Relaxed crystal structures

UAsTe (I4/mmm), relaxed in PBE:
{"group": "I4/mmm", "cell": {"a": 4.205, "c": 17.056}, "sites": [["U", "4e", 0, 0, 0.1169], ["As", "4c", 0, 0.5, 0], ["Te", "4e", 0, 0, 0.3156]]}

U2SbTe (P4/mmm), relaxed in PBE:
{"group": "P4/mmm", "cell": {"a": 3.744, "c": 7.508}, "sites": [["U", "2h", 0.5, 0.5, 0.2446], ["Sb", "1a", 0, 0, 0], ["Te", "1b", 0, 0, 0.5]]}

ThUTe2 (P4/mmm), relaxed in PBE:
{"group": "P4/mmm", "cell": {"a": 3.805, "c": 7.618}, "sites": [["U", "1a", 0, 0, 0], ["Th", "1b", 0, 0, 0.5], ["Te", "2h", 0.5, 0.5, 0.2459]]}

CaUTe2 (P4/mmm), relaxed in PBE:
{"group": "P4/mmm", "cell": {"a": 3.804, "c": 7.74}, "sites": [["U", "1a", 0, 0, 0], ["Ca", "1b", 0, 0, 0.5], ["Te", "2h", 0.5, 0.5, 0.2401]]}

U5Sb3Te (P63/mcm), relaxed in PBE:
{"group": "P6_3/mcm", "cell": {"a": 9.299, "c": 6.245}, "sites": [["U", "4d", "1/3", "2/3", 0], ["U", "6g", 0.2869, 0, 0.25], ["Sb", "6g", 0.6204, 0, 0.25], ["Te", "2b", 0, 0, 0]]}

U2Ga2Te (R-3m), relaxed in PBE:
{"group": "R-3m", "cell": {"a": 4.188, "c": 24.294}, "sites": [["U", "6c", 0, 0, 0.4147], ["Ga", "6c", 0, 0, 0.1782], ["Te", "3a", 0, 0, 0]]}

UHfTe3 (Cmcm), relaxed in PBE:
{"group": "Cmcm", "cell": {"a": 4.116, "b": 13.526, "c": 10.564}, "sites": [["U", "4c", 0, 0.7535, 0.25], ["Hf", "4a", 0, 0, 0], ["Te", "4c", 0, 0.0767, 0.25], ["Te", "8f", 0, 0.3543, 0.0556]]}

UTiTe3 (Cmcm), relaxed in PBE:
{"group": "Cmcm", "cell": {"a": 4.107, "b": 13.196, "c": 10.292}, "sites": [["U", "4c", 0, 0.7537, 0.25], ["Ti", "4a", 0, 0, 0], ["Te", "4c", 0, 0.0749, 0.25], ["Te", "8f", 0, 0.3567, 0.0521]]}
